Relaxed crystal structures

Sc6GeS3 (P21/m), relaxed in r2SCAN+rVV10:
{"group": "P2_1/m", "cell": {"a": 10.736, "b": 3.692, "c": 10.94, "beta": 114.99}, "sites": [["Sc", "2e", 0.0424, 0.25, 0.4067], ["Sc", "2e", 0.2566, 0.25, 0.7676], ["Sc", "2e", 0.4135, 0.25, 0.5755], ["Sc", "2e", 0.4525, 0.25, 0.1283], ["Sc", "2e", 0.7767, 0.25, 0.7194], ["Sc", "2e", 0.9067, 0.25, 0.0614], ["Ge", "2e", 0.778, 0.25, 0.4329], ["S", "2e", 0.0269, 0.25, 0.7691], ["S", "2e", 0.4039, 0.25, 0.3388], ["S", "2e", 0.6573, 0.25, 0.0503]]}

KSc2AsS2 (P-3m1), relaxed in r2SCAN+rVV10:
{"group": "P-3m1", "cell": {"a": 3.831, "c": 10.376}, "sites": [["K", "1a", 0, 0, 0], ["S", "2d", "1/3", "2/3", 0.2121], ["Sc", "2d", "2/3", "1/3", 0.344], ["As", "1b", 0, 0, 0.5]]}

Na2Sc4S5 (P-3m1), relaxed in r2SCAN+rVV10:
{"group": "P-3m1", "cell": {"a": 3.696, "c": 18.824}, "sites": [["Na", "2d", "2/3", "1/3", 0.0898], ["S", "2d", "1/3", "2/3", 0.1848], ["Sc", "2c", 0, 0, 0.2616], ["S", "2d", "2/3", "1/3", 0.3415], ["Sc", "2d", "1/3", "2/3", 0.4199], ["S", "1b", 0, 0, 0.5]]}

K2Sc4S5 (P-3m1), relaxed in r2SCAN+rVV10:
{"group": "P-3m1", "cell": {"a": 3.745, "c": 20.226}, "sites": [["K", "2d", "2/3", "1/3", 0.1045], ["S", "2d", "1/3", "2/3", 0.2104], ["Sc", "2c", 0, 0, 0.2807], ["S", "2d", "2/3", "1/3", 0.3544], ["Sc", "2d", "1/3", "2/3", 0.4266], ["S", "1b", 0, 0, 0.5]]}

Cs2Sc4S5 (P-3m1), relaxed in r2SCAN+rVV10:
{"group": "P-3m1", "cell": {"a": 3.785, "c": 21.476}, "sites": [["Cs", "2d", "2/3", "1/3", 0.1171], ["S", "2d", "1/3", "2/3", 0.2301], ["Sc", "2c", 0, 0, 0.2954], ["S", "2d", "2/3", "1/3", 0.3643], ["Sc", "2d", "1/3", "2/3", 0.4319], ["S", "1b", 0, 0, 0.5]]}

Cs2Sc4S5 (P-1), no spin, relaxed in r2SCAN+rVV10:
{"group": "P-1", "cell": {"a": 6.439, "b": 6.441, "c": 29.165, "alpha": 92.15, "beta": 92.12, "gamma": 119.98}, "sites": [["Cs", "2i", 0.1872, 0.8539, 0.0639], ["Cs", "2i", 0.5694, 0.5697, 0.2124], ["Cs", "2i", -0.0973, 0.236, 0.2124], ["S", "2i", 0.265, 0.2624, 0.2976], ["S", "2i", 0.5957, -0.0683, 0.2976], ["S", "2i", -0.0657, 0.601, 0.2976], ["Sc", "2i", -0.0525, -0.0523, 0.3452], ["Sc", "2i", 0.2809, 0.6141, 0.3452], ["Sc", "2i", 0.6146, 0.2814, 0.3452], ["S", "2i", 0.2989, -0.0344, 0.3981], ["S", "2i", 0.6322, 0.6323, 0.398], ["S", "2i", -0.0345, 0.2989, 0.398], ["Sc", "2i", 0.3163, 0.3164, 0.4496], ["Sc", "2i", 0.6495, -0.017, 0.4496], ["Sc", "2i", -0.0171, 0.6497, 0.4496], ["S", "1b", 0, 0, 0.5], ["S", "2i", 0.3333, 0.6667, 0.5]]}

Cs7Sc15S18 (R-3), relaxed in r2SCAN+rVV10:
{"group": "R-3", "cell": {"a": 6.425, "c": 108.167}, "sites": [["Sc", "3a", 0, 0, 0], ["Sc", "6c", 0, 0, 0.3333], ["S", "18f", 0.3334, 0, 0.0137], ["Sc", "18f", 0.3331, 0.3332, 0.0274], ["S", "6c", 0, 0, 0.0412], ["S", "6c", 0, 0, 0.3746], ["S", "6c", 0, 0, 0.2921], ["Sc", "18f", 0.3335, 0, 0.0555], ["S", "18f", 0.331, 0.331, 0.0683], ["Cs", "6c", 0, 0, 0.4246], ["Cs", "6c", 0, 0, 0.242], ["Cs", "6c", 0, 0, 0.1315], ["Cs", "3b", 0, 0, 0.5]]}

K7Sc15S18 (R-3), relaxed in r2SCAN+rVV10:
{"group": "R-3", "cell": {"a": 6.424, "c": 85.468}, "sites": [["Sc", "3a", 0, 0, 0], ["Sc", "6c", 0, 0, 0.3333], ["S", "18f", 0.3335, -0.0002, 0.0173], ["Sc", "18f", 0.3325, 0.3322, 0.0346], ["S", "6c", 0, 0, 0.0522], ["S", "6c", 0, 0, 0.3855], ["S", "6c", 0, 0, 0.2812], ["Sc", "18f", 0.333, -0.0003, 0.0702], ["S", "18f", 0.3318, 0.331, 0.0864], ["K", "6c", 0, 0, 0.4446], ["K", "6c", 0, 0, 0.2215], ["K", "6c", 0, 0, 0.1452], ["K", "3b", 0, 0, 0.5]]}

Rb7Sc15S18 (R-3), relaxed in r2SCAN+rVV10:
{"group": "R-3", "cell": {"a": 6.413, "c": 98.216}, "sites": [["Sc", "3a", 0, 0, 0], ["Sc", "6c", 0, 0, 0.3333], ["S", "18f", 0.3335, 0, 0.0151], ["Sc", "18f", 0.3327, 0.3328, 0.0302], ["S", "6c", 0, 0, 0.0455], ["S", "6c", 0, 0, 0.3788], ["S", "6c", 0, 0, 0.2879], ["Sc", "18f", 0.3331, -0.0001, 0.0612], ["S", "18f", 0.3316, 0.3315, 0.0753], ["Rb", "6c", 0, 0, 0.4324], ["Rb", "6c", 0, 0, 0.2343], ["Rb", "6c", 0, 0, 0.1365], ["Rb", "3b", 0, 0, 0.5]]}

Rb7Sc15S18 (R-3), relaxed in PBEsol:
{"group": "R-3", "cell": {"a": 6.36, "c": 95.796}, "sites": [["Sc", "3a", 0, 0, 0], ["Sc", "6c", 0, 0, 0.3333], ["S", "18f", 0.3335, 0, 0.0153], ["Sc", "18f", 0.3326, 0.3326, 0.0307], ["S", "6c", 0, 0, 0.0462], ["S", "6c", 0, 0, 0.3795], ["S", "6c", 0, 0, 0.2872], ["Sc", "18f", 0.3332, -0.0001, 0.062], ["S", "18f", 0.3311, 0.331, 0.0765], ["Rb", "6c", 0, 0, 0.4336], ["Rb", "6c", 0, 0, 0.2331], ["Rb", "6c", 0, 0, 0.1371], ["Rb", "3b", 0, 0, 0.5]]}

CuSc2AsS2 (R3m), relaxed in r2SCAN+rVV10:
{"group": "R3m", "cell": {"a": 3.773, "c": 27.377}, "sites": [["As", "3a", 0, 0, 0], ["Sc", "3a", 0, 0, 0.6088], ["Sc", "3a", 0, 0, 0.3949], ["S", "3a", 0, 0, 0.2207], ["S", "3a", 0, 0, 0.7759], ["Cu", "3a", 0, 0, 0.8582]]}

Cs2Sc4S5 (P-1), relaxed in r2SCAN+rVV10:
{"group": "P-1", "cell": {"a": 6.443, "b": 6.438, "c": 29.134, "alpha": 92.13, "beta": 92.14, "gamma": 119.99}, "sites": [["Cs", "2i", 0.1873, 0.8538, 0.0639], ["Cs", "2i", 0.5695, 0.5696, 0.2121], ["Cs", "2i", -0.097, 0.2363, 0.2122], ["S", "2i", 0.2653, 0.2624, 0.2973], ["S", "2i", 0.5961, -0.0682, 0.2974], ["S", "2i", -0.0654, 0.6011, 0.2973], ["Sc", "2i", -0.0521, -0.0522, 0.345], ["Sc", "2i", 0.2812, 0.614, 0.345], ["Sc", "2i", 0.6149, 0.2814, 0.345], ["S", "2i", 0.2992, -0.0344, 0.398], ["S", "2i", 0.6325, 0.6322, 0.3979], ["S", "2i", -0.0342, 0.2989, 0.3979], ["Sc", "2i", 0.3165, 0.3162, 0.4496], ["Sc", "2i", 0.6498, -0.0171, 0.4496], ["Sc", "2i", -0.0168, 0.6496, 0.4496], ["S", "1b", 0, 0, 0.5], ["S", "2i", 0.3333, 0.6667, 0.5]]}

K7Sc15S18 (P-3), relaxed in r2SCAN+rVV10:
{"group": "P-3", "cell": {"a": 6.428, "c": 55.362}, "sites": [["K", "1a", 0, 0, 0], ["K", "2d", "1/3", "2/3", 0], ["S", "6g", 0.3333, 0, 0.0401], ["Sc", "6g", 0.3333, 0.3333, 0.0656], ["S", "2c", 0, 0, 0.093], ["S", "2d", "1/3", "2/3", 0.093], ["S", "2d", "2/3", "1/3", 0.093], ["Sc", "6g", 0.3333, 0, 0.1199], ["S", "6g", 0.3333, 0.3333, 0.1468], ["Sc", "2c", 0, 0, 0.1736], ["Sc", "2d", "1/3", "2/3", 0.1736], ["Sc", "2d", "2/3", "1/3", 0.1736], ["S", "6g", 0.3334, 0, 0.2003], ["Sc", "6g", 0.3331, 0.3331, 0.2269], ["S", "2c", 0, 0, 0.254], ["S", "2d", "1/3", "2/3", 0.254], ["S", "2d", "2/3", "1/3", 0.254], ["Sc", "6g", 0.3331, -0.0002, 0.2819], ["S", "6g", 0.3317, 0.331, 0.3069], ["K", "2d", "1/3", "2/3", 0.3453], ["K", "2d", "2/3", "1/3", 0.3461], ["K", "2c", 0, 0, 0.3991], ["K", "2d", "1/3", "2/3", 0.4333], ["K", "2d", "2/3", "1/3", 0.4671], ["K", "1b", 0, 0, 0.5]]}

K7Sc15S18 (P31m), relaxed in r2SCAN+rVV10:
{"group": "P31m", "cell": {"a": 6.459, "c": 27.355}, "sites": [["K", "1a", 0, 0, 0], ["K", "3c", 0.3352, 0, 0.1522], ["S", "3c", 0.6669, 0, 0.2308], ["Sc", "1a", 0, 0, 0.2829], ["Sc", "2b", "1/3", "2/3", 0.2828], ["S", "3c", 0.3334, 0, 0.3378], ["Sc", "3c", 0.6666, 0, 0.3917], ["S", "1a", 0, 0, 0.4459], ["S", "2b", "1/3", "2/3", 0.4459], ["Sc", "3c", 0.3333, 0, 0.4999], ["S", "3c", 0.6667, 0, 0.5538], ["Sc", "1a", 0, 0, 0.608], ["Sc", "2b", "1/3", "2/3", 0.608], ["S", "3c", 0.3334, 0, 0.662], ["Sc", "3c", 0.667, 0, 0.7169], ["S", "1a", 0, 0, 0.769], ["S", "2b", "1/3", "2/3", 0.769], ["K", "3c", 0.3351, 0, 0.8475]]}

KSc2AsS2 (P-3m1), relaxed in r2SCAN+rVV10:
{"group": "P-3m1", "cell": {"a": 3.829, "c": 20.752}, "sites": [["Sc", "1a", 0, 0, 0], ["S", "2d", "1/3", "2/3", 0.0672], ["K", "2d", "2/3", "1/3", 0.1733], ["S", "2c", 0, 0, 0.2794], ["Sc", "2d", "1/3", "2/3", 0.3453], ["As", "2d", "2/3", "1/3", 0.4234], ["Sc", "1b", 0, 0, 0.5]]}

KSc2AsS2 (P63/mmc), relaxed in r2SCAN+rVV10:
{"group": "P6_3/mmc", "cell": {"a": 3.828, "c": 20.79}, "sites": [["As", "2a", 0, 0, 0], ["Sc", "4f", "1/3", "2/3", 0.0779], ["S", "4f", "2/3", "1/3", 0.1438], ["K", "2b", 0, 0, 0.25]]}
